Relaxed structures: P21/c CaTiSiO5(100) on P-3m1 CaCd2Sb2(01-11)

2 cells of CaTiSiO5(100) on 3 of CaCd2Sb2(01-11), with [011] along [10-1-1]; the film is strained by −0.2% and −1.3% in the plane and +0.6% along its normal. The learned potential PET-MAD placed the film on the substrate, for up to three pairs of terminations. DFT then relaxed up to 6 Å on each side of the interface, with the rest of the substrate held and the rest of the film rigid, and the same atoms of each slab alone.

The interface (53 Ca, 42 Cd, 160 O, 42 Sb, 32 Si and 32 Ti atoms), relaxed in r2SCAN+rVV10:
361
Lattice="6.9986 8.5888 0 -6.9986 8.5888 0 0 0 64" pbc="T T F"
Sb -2.331 5.368 7.393
Sb 2.335 5.368 7.393
Sb 0.002 13.957 7.393
Cd 0 5.373 8.931
Cd -2.333 13.962 8.931
Cd 2.333 13.962 8.931
Cd -2.334 7.442 9.311
Cd 2.331 7.442 9.311
Cd -0.001 16.031 9.311
Ca -2.332 2.968 9.537
Ca 2.333 2.968 9.537
Ca 0.001 11.557 9.537
Sb -4.668 8.561 10.556
Sb -0.002 8.561 10.556
Sb 4.664 8.561 10.556
Sb -0.002 3.844 11.394
Sb -2.335 12.432 11.394
Sb 2.331 12.432 11.394
Cd -4.663 6.563 12.612
Cd 0.003 6.563 12.612
Cd 4.669 6.563 12.612
Ca 0 0.892 12.713
Ca -2.333 9.48 12.713
Ca 2.333 9.48 12.713
Cd -2.334 4.038 12.993
Cd 2.332 4.038 12.993
Cd -0.001 12.627 12.993
Sb -2.333 6.655 14.304
Sb 2.333 6.655 14.304
Sb 0 15.244 14.304
Sb -4.666 10.454 14.802
Sb 0 10.454 14.802
Sb 4.666 10.454 14.802
Cd -2.333 4.493 16.203
Cd 2.333 4.493 16.203
Cd 0 13.082 16.203
Ca -4.666 7.604 16.336
Ca 0 7.604 16.336
Ca 4.666 7.604 16.336
Cd 0 2.126 16.468
Cd -2.333 10.715 16.468
Cd 2.333 10.715 16.468
Sb 0 4.754 17.869
Sb -2.333 13.343 17.869
Sb 2.333 13.343 17.869
Sb -2.333 8.553 18.368
Sb 2.333 8.553 18.368
Sb 0 17.141 18.368
Cd 0 2.592 19.769
Cd -2.333 11.181 19.769
Cd 2.333 11.181 19.769
Ca -2.333 5.703 19.901
Ca 2.333 5.703 19.901
Ca 0 14.292 19.901
Cd -4.666 8.814 20.034
Cd 0 8.814 20.034
Cd 4.666 8.814 20.034
Sb -4.666 11.442 21.435
Sb 0 11.442 21.435
Sb 4.666 11.442 21.435
Sb -4.666 6.652 21.933
Sb 0 6.652 21.933
Sb 4.666 6.652 21.933
Cd -4.666 9.28 23.335
Cd 0 9.28 23.335
Cd 4.666 9.28 23.335
Ca 0 3.802 23.467
Ca -2.333 12.391 23.467
Ca 2.333 12.391 23.467
Cd -2.333 6.913 23.599
Cd 2.333 6.913 23.599
Cd 0 15.502 23.599
Sb 0 0.952 25
Sb -2.333 9.541 25
Sb 2.333 9.541 25
Sb -2.333 4.751 25.499
Sb 2.333 4.751 25.499
Sb 0 13.339 25.499
Ca 0.045 10.484 26.886
Ca 4.655 10.48 26.898
Cd -2.34 7.445 27.021
Cd 2.301 7.441 26.961
Ca -4.701 10.406 26.963
Cd -0.031 15.998 26.981
Cd -2.329 13.638 27.112
Cd -0.003 5.097 27.171
Cd 2.317 13.567 27.332
Sb 4.625 7.8 28.549
Sb -4.713 7.625 28.635
Sb 0.005 7.824 28.584
Sb -2.272 11.112 28.94
Sb -0.1 2.678 29.062
Sb 2.38 11.09 29.15
Cd -2.401 14.031 29.999
Cd 0.066 12.188 30.139
Cd 2.37 3.342 30.166
Cd -2.45 3.815 30.244
Cd 0.084 5.564 30.197
Cd -4.726 6.01 30.979
Ca 6.9 8.612 30.952
Ca -1.706 9.165 31.581
Sb 2.401 5.636 31.694
Ca 2.099 8.819 31.707
Sb -2.093 6.041 31.909
Sb -0.365 14.273 31.86
O 0.164 8.874 33.122
O 0.011 0.276 33.25
O -3.153 9.74 33.181
O 3.259 9.837 33.38
O -1.805 3.162 33.977
O -1.623 11.738 34.044
O -5.199 6.97 34.147
O 0.47 4.538 34.188
O 1.855 7.078 34.191
O 4.055 5.585 34.316
Ti -1.32 4.966 34.438
Si 0.479 7.898 34.435
Si -2.945 10.828 34.363
O 0.585 13.06 34.414
Ca 0.41 2.266 34.495
Ti 2.234 5.118 34.453
Ca 0.598 10.87 34.527
Si 3.91 10.853 34.482
Ti -1.24 13.555 34.514
Si 0.476 16.475 34.466
Ca -3.044 7.859 34.594
Ca 4.072 7.85 34.574
O -3.077 5.594 34.748
O -4.26 11.765 34.712
O -0.771 6.953 34.9
Ti 2.17 13.823 34.86
O -0.725 15.516 35.049
O 2.747 11.827 35.107
O -5.991 8.904 35.645
O 0.865 8.934 35.641
O 4.562 9.872 35.632
O -2.538 9.909 35.666
O -1.402 4.571 36.402
O 2.065 5.542 36.391
O -1.459 13.168 36.44
O 1.838 14.209 36.638
O 0.359 2.649 36.902
O -3.201 7.533 36.934
O 3.844 7.514 36.904
O 0.349 11.238 36.931
Si -0.85 3.55 37.536
Ca -0.863 6.547 37.519
Si 2.629 6.604 37.511
Ti -6.136 9.419 37.537
Ti -2.635 9.392 37.536
Ti 0.842 9.386 37.529
Ti 4.375 9.36 37.531
O 2.61 9.945 37.534
Ca -0.806 15.141 37.537
Ca 2.667 3.615 37.565
Si -4.375 6.669 37.649
O -0.909 8.767 37.592
O 6.118 8.771 37.568
O -4.392 9.996 37.586
Si -0.857 12.139 37.555
Ca 2.664 12.162 37.599
O -2.08 2.635 38.116
O 1.397 7.519 38.076
O -2.083 11.23 38.14
O -5.575 7.59 38.221
O -0.221 4.53 38.673
O -3.678 5.644 38.687
O 3.258 5.638 38.661
O -0.223 13.119 38.686
O 0.65 1.359 39.446
O -2.847 8.827 39.445
O 4.152 8.827 39.445
O 0.65 9.948 39.446
O 2.494 3.274 39.933
O -1.003 6.915 39.936
O 2.493 11.863 39.933
O -1.003 15.503 39.936
Si 1.301 2.355 40.562
O -2.199 4.482 40.559
Ti -3.94 5.094 40.558
Ti -0.442 5.094 40.56
Ti 3.058 5.094 40.558
O 1.301 5.705 40.56
Si -2.198 7.833 40.562
Si 4.801 7.833 40.562
Ca -5.701 7.939 40.562
Ca 1.298 7.939 40.562
Ca -2.2 10.835 40.56
Ca 4.799 10.835 40.56
Si 1.301 10.944 40.562
O -2.199 13.07 40.559
Ti -0.442 13.683 40.56
O 1.301 14.294 40.56
O 0.103 3.268 41.19
O -3.394 6.917 41.19
O 3.605 6.917 41.19
O 0.103 11.857 41.19
O -1.545 8.827 41.68
O 5.454 8.827 41.68
O -5.042 9.951 41.68
O 1.957 9.951 41.68
O 2.843 4.533 42.457
O -0.659 5.653 42.458
O 2.843 13.122 42.457
O -0.659 14.242 42.458
O -5.814 7.57 42.947
O 1.185 7.57 42.947
O -2.311 11.208 42.95
O 4.687 11.208 42.95
O -0.006 1.411 43.583
Ca -0.016 3.645 43.578
Ca -3.514 6.541 43.578
Ca 3.485 6.541 43.578
Si -0.008 6.649 43.575
O -3.506 8.776 43.582
O 3.493 8.776 43.582
Ti -5.261 9.392 43.576
Ti -1.763 9.384 43.578
Ti 1.737 9.392 43.576
Ti 5.236 9.384 43.578
O -0.006 9.999 43.583
Si -3.507 12.127 43.575
Si 3.492 12.127 43.575
Ca -0.016 12.234 43.578
Si -0.008 15.238 43.575
O -1.205 7.562 44.204
O 5.793 7.562 44.204
O -4.703 11.213 44.204
O 2.296 11.213 44.204
O -2.853 4.532 44.692
O 0.648 5.657 44.692
O -2.853 13.121 44.692
O 0.648 14.245 44.692
O -5.463 8.827 45.476
O 1.536 8.827 45.476
O -1.966 9.948 45.478
O 5.032 9.948 45.478
O -0.122 3.274 45.965
O -3.619 6.915 45.967
O 3.38 6.915 45.967
O -0.122 11.863 45.965
Si -1.315 2.355 46.594
O 2.184 4.482 46.591
Ti -3.058 5.094 46.591
Ti 0.443 5.094 46.589
Ti 3.941 5.094 46.591
O -1.315 5.705 46.592
Si -4.814 7.833 46.594
Si 2.185 7.833 46.594
Ca -1.318 7.939 46.593
Ca 5.681 7.939 46.593
Ca -4.816 10.835 46.592
Ca 2.183 10.835 46.592
Si -1.315 10.944 46.594
O 2.184 13.07 46.591
Ti 0.443 13.682 46.589
O -1.315 14.294 46.592
O -2.513 3.268 47.221
O 0.989 6.917 47.221
O -2.513 11.857 47.221
O 0.989 15.506 47.221
O -0.659 1.362 47.711
O -4.16 8.827 47.712
O 2.838 8.827 47.712
O -0.659 9.951 47.711
O 0.227 4.533 48.488
O -3.275 5.653 48.49
O 3.724 5.653 48.49
O 0.227 13.122 48.488
O 2.071 2.619 48.982
O -1.431 7.57 48.979
O 5.568 7.57 48.979
O 2.071 11.208 48.982
Si 0.876 3.538 49.606
Ca -2.632 3.645 49.61
Ca 0.869 6.541 49.609
Si -2.624 6.649 49.606
Si 4.375 6.649 49.606
O -6.122 8.776 49.614
O 0.877 8.776 49.614
Ti -4.379 9.384 49.609
Ti -0.878 9.392 49.607
Ti 2.62 9.384 49.609
Ti 6.12 9.392 49.607
O -2.622 9.999 49.614
O 4.377 9.999 49.614
Si 0.876 12.127 49.606
Ca -2.632 12.234 49.61
Ca 0.869 15.13 49.609
O -0.32 2.624 50.236
O -3.821 7.562 50.236
O 3.178 7.562 50.236
O -0.32 11.213 50.236
O 1.53 4.532 50.724
O -1.967 5.657 50.723
O 1.53 13.121 50.724
O -1.967 14.245 50.723
O -1.08 8.827 51.508
O 5.918 8.827 51.508
O -4.582 9.948 51.509
O 2.417 9.948 51.509
O 0.765 6.923 51.99
O -2.736 11.855 51.989
O 4.262 11.855 51.989
O 0.765 15.512 51.99
Ca -0.451 2.277 52.6
O -0.429 4.49 52.571
O -3.929 5.695 52.573
O 3.07 5.695 52.573
Si -0.459 7.793 52.593
Ca -3.953 7.907 52.6
Ca 3.046 7.907 52.6
Ca -0.451 10.866 52.6
Si -3.959 10.983 52.593
Si 3.04 10.983 52.593
O -0.429 13.079 52.571
Si -0.459 16.382 52.593
Ti -2.187 5.109 52.658
Ti 1.311 5.078 52.66
Ti -2.187 13.697 52.658
Ti 1.311 13.667 52.66
O 1.84 3.242 53.285
O -1.659 6.946 53.284
O 5.339 6.946 53.284
O 1.84 11.831 53.285
O -6.794 8.819 53.715
O 0.204 8.819 53.715
O -3.294 9.955 53.713
O 3.705 9.955 53.713
O -2.345 4.514 54.454
O 1.152 5.676 54.454
O -2.345 13.103 54.454
O 1.152 14.265 54.454
O -0.622 2.446 55.013
O -4.123 7.743 55.015
O 2.876 7.743 55.015
O -0.622 11.035 55.013
Ti 0.001 0.614 55.511
Ti 0.001 9.203 55.511
Ti -3.497 9.572 55.51
Ti 3.502 9.572 55.51
Si -1.711 3.533 55.619
Si -5.21 6.654 55.621
Si 1.789 6.654 55.621
Si -1.711 12.122 55.619
Ca 1.498 3.751 55.864
Ca -2.001 6.433 55.868
Ca 4.998 6.433 55.868
Ca 1.498 12.34 55.864
O -1.843 8.836 56.034
O 5.156 8.836 56.034
O -5.343 9.94 56.034
O 1.656 9.94 56.034
O 0.45 7.479 56.139
O -3.051 11.297 56.134
O 3.948 11.297 56.134
O 0.45 16.068 56.139
O -0.886 4.496 56.583
O -4.383 5.689 56.579
O 2.616 5.689 56.579
O -0.886 13.085 56.583

The strained slab of P21/c CaTiSiO5(100) alone (32 Ca, 160 O, 32 Si and 32 Ti atoms), relaxed in r2SCAN+rVV10:
256
Lattice="6.9986 8.5888 0 -6.9986 8.5888 0 0 0 36" pbc="T T F"
O -0.41 8.784 6.498
O 6.588 8.784 6.498
O -3.909 9.97 6.496
O 3.09 9.97 6.497
O -1.76 3.179 6.944
O -5.26 6.987 6.944
O 1.739 6.987 6.944
O -1.76 11.767 6.944
O 0.533 4.528 7.06
O -2.966 5.637 7.061
O 4.033 5.637 7.061
O 0.533 13.117 7.061
Ca 0.698 2.131 7.217
Ca -2.801 8.034 7.217
Ca 4.198 8.035 7.217
Ca 0.698 10.72 7.217
Si 0.404 7.816 7.465
Si -3.096 10.938 7.464
Si 3.903 10.938 7.464
Si 0.404 16.405 7.465
Ti -1.299 4.894 7.565
Ti 2.2 5.272 7.564
Ti -1.299 13.482 7.565
Ti 2.2 13.861 7.564
O -0.688 6.734 8.074
O -4.188 12.02 8.072
O 2.811 12.02 8.072
O -0.688 15.322 8.074
O -5.955 8.791 8.63
O 1.043 8.791 8.63
O -2.457 9.964 8.63
O 4.542 9.964 8.63
O -1.513 4.511 9.364
O 1.987 5.654 9.364
O -1.513 13.1 9.364
O 1.987 14.242 9.364
O 0.352 2.637 9.791
O -3.148 7.529 9.79
O 3.851 7.529 9.79
O 0.352 11.226 9.791
Ti -6.118 9.388 10.429
Ti -2.618 9.366 10.428
Ti 0.881 9.388 10.429
Ti 4.38 9.366 10.428
Si -0.843 3.49 10.486
Ca 2.633 3.61 10.479
Ca -0.868 6.555 10.481
Si -4.343 6.675 10.485
Si 2.656 6.676 10.485
O -0.881 8.766 10.506
O 6.118 8.766 10.506
O -4.38 9.988 10.508
O 2.618 9.988 10.508
Si -0.843 12.079 10.486
Ca 2.633 12.198 10.479
Ca -0.868 15.144 10.481
O -2.066 2.619 11.097
O -5.565 7.546 11.097
O 1.433 7.546 11.098
O -2.066 11.208 11.097
O -0.207 4.527 11.565
O -3.705 5.639 11.564
O 3.294 5.639 11.564
O -0.207 13.116 11.565
O 0.65 1.348 12.359
O -2.846 8.816 12.357
O 4.152 8.816 12.357
O 0.65 9.936 12.359
O 2.494 3.263 12.845
O -1.002 6.903 12.848
O 2.494 11.852 12.845
O -1.002 15.492 12.848
Si 1.302 2.344 13.474
O -2.198 4.47 13.472
Ti -3.939 5.082 13.47
Ti -0.441 5.082 13.472
Ti 3.059 5.082 13.47
O 1.302 5.694 13.473
Si -2.197 7.821 13.475
Si 4.802 7.821 13.475
Ca -5.7 7.928 13.474
Ca 1.299 7.928 13.474
Ca -2.199 10.824 13.473
Ca 4.8 10.824 13.473
Si 1.302 10.932 13.474
O -2.198 13.059 13.472
Ti -0.441 13.671 13.472
O 1.302 14.282 13.473
O 0.104 3.257 14.102
O -3.393 6.906 14.102
O 3.606 6.906 14.102
O 0.104 11.846 14.102
O -1.544 8.815 14.592
O 5.455 8.815 14.592
O -5.041 9.94 14.592
O 1.958 9.94 14.592
O 2.844 4.521 15.369
O -0.658 5.642 15.37
O 2.844 13.11 15.369
O -0.658 14.231 15.37
O -5.813 7.558 15.86
O 1.186 7.558 15.86
O -2.31 11.197 15.863
O 4.688 11.197 15.863
O -0.005 1.399 16.495
Ca -0.015 3.634 16.491
Ca -3.513 6.53 16.49
Ca 3.486 6.53 16.49
Si -0.007 6.638 16.487
O -3.505 8.765 16.494
O 3.494 8.765 16.494
Ti -5.26 9.381 16.488
Ti -1.762 9.372 16.49
Ti 1.738 9.381 16.488
Ti 5.237 9.372 16.49
O -0.005 9.988 16.495
Si -3.506 12.116 16.487
Si 3.493 12.116 16.487
Ca -0.015 12.222 16.491
Si -0.007 15.227 16.487
O -1.204 7.55 17.116
O 5.794 7.55 17.116
O -4.702 11.201 17.117
O 2.297 11.201 17.117
O -2.852 4.521 17.604
O 0.649 5.645 17.604
O -2.852 13.11 17.604
O 0.649 14.234 17.604
O -5.462 8.816 18.389
O 1.537 8.816 18.389
O -1.965 9.936 18.39
O 5.033 9.936 18.39
O -0.121 3.263 18.877
O -3.618 6.903 18.88
O 3.381 6.903 18.88
O -0.121 11.852 18.877
Si -1.314 2.344 19.506
O 2.185 4.47 19.503
Ti -3.057 5.082 19.504
Ti 0.443 5.082 19.501
Ti 3.942 5.082 19.504
O -1.314 5.694 19.504
Si -4.813 7.821 19.506
Si 2.186 7.821 19.506
Ca -1.317 7.928 19.505
Ca 5.682 7.928 19.505
Ca -4.815 10.824 19.504
Ca 2.184 10.824 19.504
Si -1.314 10.932 19.506
O 2.185 13.059 19.503
Ti 0.443 13.671 19.501
O -1.314 14.282 19.504
O -2.512 3.257 20.134
O 0.99 6.906 20.134
O -2.512 11.846 20.134
O 0.99 15.495 20.134
O -0.658 1.351 20.623
O -4.159 8.815 20.624
O 2.839 8.815 20.624
O -0.658 9.94 20.623
O 0.228 4.521 21.4
O -3.274 5.642 21.402
O 3.725 5.642 21.402
O 0.228 13.11 21.4
O 2.072 2.608 21.894
O -1.43 7.558 21.891
O 5.569 7.558 21.891
O 2.072 11.197 21.894
Si 0.877 3.527 22.519
Ca -2.631 3.634 22.522
Ca 0.87 6.53 22.521
Si -2.623 6.638 22.518
Si 4.376 6.638 22.518
O -6.121 8.765 22.526
O 0.878 8.765 22.526
Ti -4.378 9.372 22.522
Ti -0.877 9.381 22.52
Ti 2.621 9.372 22.522
Ti 6.121 9.381 22.52
O -2.621 9.988 22.527
O 4.378 9.988 22.527
Si 0.877 12.116 22.519
Ca -2.631 12.222 22.522
Ca 0.87 15.118 22.521
O -0.319 2.613 23.148
O -3.82 7.55 23.148
O 3.178 7.55 23.148
O -0.319 11.201 23.148
O 1.531 4.521 23.636
O -1.967 5.645 23.635
O 1.531 13.11 23.636
O -1.966 14.234 23.635
O -1.079 8.816 24.42
O 5.919 8.816 24.42
O -4.581 9.936 24.422
O 2.417 9.936 24.422
O 0.766 6.912 24.903
O -2.736 11.843 24.902
O 4.263 11.843 24.902
O 0.766 15.5 24.903
Ca -0.45 2.266 25.512
O -0.429 4.479 25.483
O -3.928 5.684 25.486
O 3.071 5.684 25.486
Si -0.458 7.782 25.505
Ca -3.952 7.896 25.512
Ca 3.047 7.896 25.512
Ca -0.45 10.854 25.512
Si -3.958 10.971 25.505
Si 3.041 10.971 25.505
O -0.429 13.068 25.483
Si -0.458 16.37 25.505
Ti -2.186 5.097 25.57
Ti 1.312 5.067 25.572
Ti -2.186 13.686 25.57
Ti 1.312 13.655 25.572
O 1.841 3.23 26.197
O -1.658 6.934 26.196
O 5.34 6.934 26.196
O 1.841 11.819 26.197
O -6.793 8.808 26.627
O 0.205 8.808 26.627
O -3.293 9.944 26.625
O 3.706 9.944 26.625
O -2.344 4.502 27.366
O 1.153 5.665 27.366
O -2.344 13.091 27.366
O 1.152 14.254 27.366
O -0.621 2.435 27.926
O -4.122 7.732 27.927
O 2.877 7.732 27.927
O -0.621 11.023 27.926
Ti 0.002 0.603 28.423
Ti 0.002 9.192 28.423
Ti -3.496 9.561 28.422
Ti 3.503 9.561 28.422
Si -1.71 3.522 28.531
Si -5.209 6.643 28.533
Si 1.79 6.643 28.533
Si -1.71 12.111 28.531
Ca 1.499 3.739 28.776
Ca -2 6.421 28.78
Ca 4.999 6.421 28.78
Ca 1.499 12.328 28.776
O -1.842 8.825 28.946
O 5.157 8.825 28.946
O -5.342 9.929 28.946
O 1.657 9.929 28.946
O -3.05 11.286 29.046
O 3.949 11.286 29.046
O 0.451 7.467 29.051
O 0.451 16.056 29.051
O -0.885 4.484 29.495
O -4.382 5.678 29.491
O 2.617 5.678 29.491
O -0.885 13.073 29.495
